Relaxed surfaces of HfTmN2 (R-3m)

Miller indices refer to the conventional cell with roughly a = 3.2 Å, c = 16.1 Å. A slab's termination, or an adsorbate's site, needn't be the most stable one. Unless it was free, the lattice is the bulk crystal's, which may come from another functional.

A (10-14) slab (7 Hf, 14 N and 7 Tm atoms), relaxed in PBEsol:
28
Lattice="3.2475 0 0 0 6.5381 0 0 0 29.2254" pbc="T T F"
Tm 1.624 1.648 7.73
N 0 3.393 7.68
N 0 6.467 7.736
Hf 1.624 4.923 7.855
N 1.624 4.969 9.935
Hf 0 0.03 10.032
N 1.624 1.572 10
Tm 0 3.243 10.041
N 0 0.045 12.281
Hf 1.624 1.609 12.292
Tm 1.624 4.886 12.299
N 0 3.18 12.388
N 1.624 1.667 14.564
Hf 0 3.226 14.613
Tm 0 6.495 14.613
N 1.624 4.785 14.661
N 0 3.273 16.837
Tm 1.624 1.566 16.927
Hf 1.624 4.844 16.933
N 0 6.407 16.944
Tm 0 3.209 19.184
N 1.624 4.88 19.225
Hf 0 6.422 19.193
N 1.624 1.484 19.29
Hf 1.624 1.529 21.37
N 0 3.059 21.546
Tm 1.624 4.804 21.495
N 0 6.523 21.49

A (10-17) slab (14 Hf, 28 N and 14 Tm atoms), relaxed in PBEsol:
56
Lattice="6.495 0 0 -1.6237 8.4705 0 0 0 27.748" pbc="T T F"
Tm 0.002 4.758 7.666
N 1.519 3.354 8.254
N 4.978 3.356 8.264
Hf 3.243 2.056 8.672
Hf 0.003 1.889 8.77
N 1.653 0.499 9.003
N 4.852 0.463 8.961
Tm 1.634 7.321 9.375
Tm 4.856 7.279 9.413
N 0 5.606 9.8
N 3.248 5.679 9.983
Hf 1.659 4.196 10.297
Hf 4.84 4.191 10.299
N 0 2.585 10.729
N 3.251 2.608 10.681
Tm 1.635 0.95 11.271
Tm 4.86 0.95 11.267
N 1.621 7.802 11.668
N 4.875 7.802 11.679
Hf 0.004 6.28 12.045
Hf 3.245 6.309 12.101
N 1.624 4.776 12.474
N 4.871 4.775 12.468
Tm 0.003 3.148 13.003
Tm 3.245 3.156 12.986
N 1.623 1.529 13.51
N 4.872 1.531 13.512
Hf 0.006 0 13.869
Hf 3.241 0 13.879
N 0.001 6.942 14.238
N 3.246 6.94 14.236
Tm 1.621 5.322 14.745
Tm 4.873 5.314 14.762
N 0 3.694 15.274
N 3.247 3.695 15.28
Hf 4.873 2.161 15.647
Hf 1.62 2.19 15.703
N 0.003 0.669 16.08
N 3.243 0.668 16.069
Tm -0.011 7.521 16.477
Tm 3.258 7.521 16.481
N 1.624 5.885 17.019
N 4.868 5.863 17.067
Hf 3.279 4.28 17.449
Hf -0.035 4.274 17.451
N 4.871 2.792 17.765
N 1.624 2.864 17.948
Tm 3.263 1.191 18.335
Tm -0.01 1.15 18.373
N -0.029 7.972 18.745
N 3.266 8.007 18.787
Hf 1.621 6.581 18.978
Hf 4.876 6.414 19.076
N 0.105 5.117 19.494
N 3.141 5.114 19.484
Tm 1.622 3.713 20.082
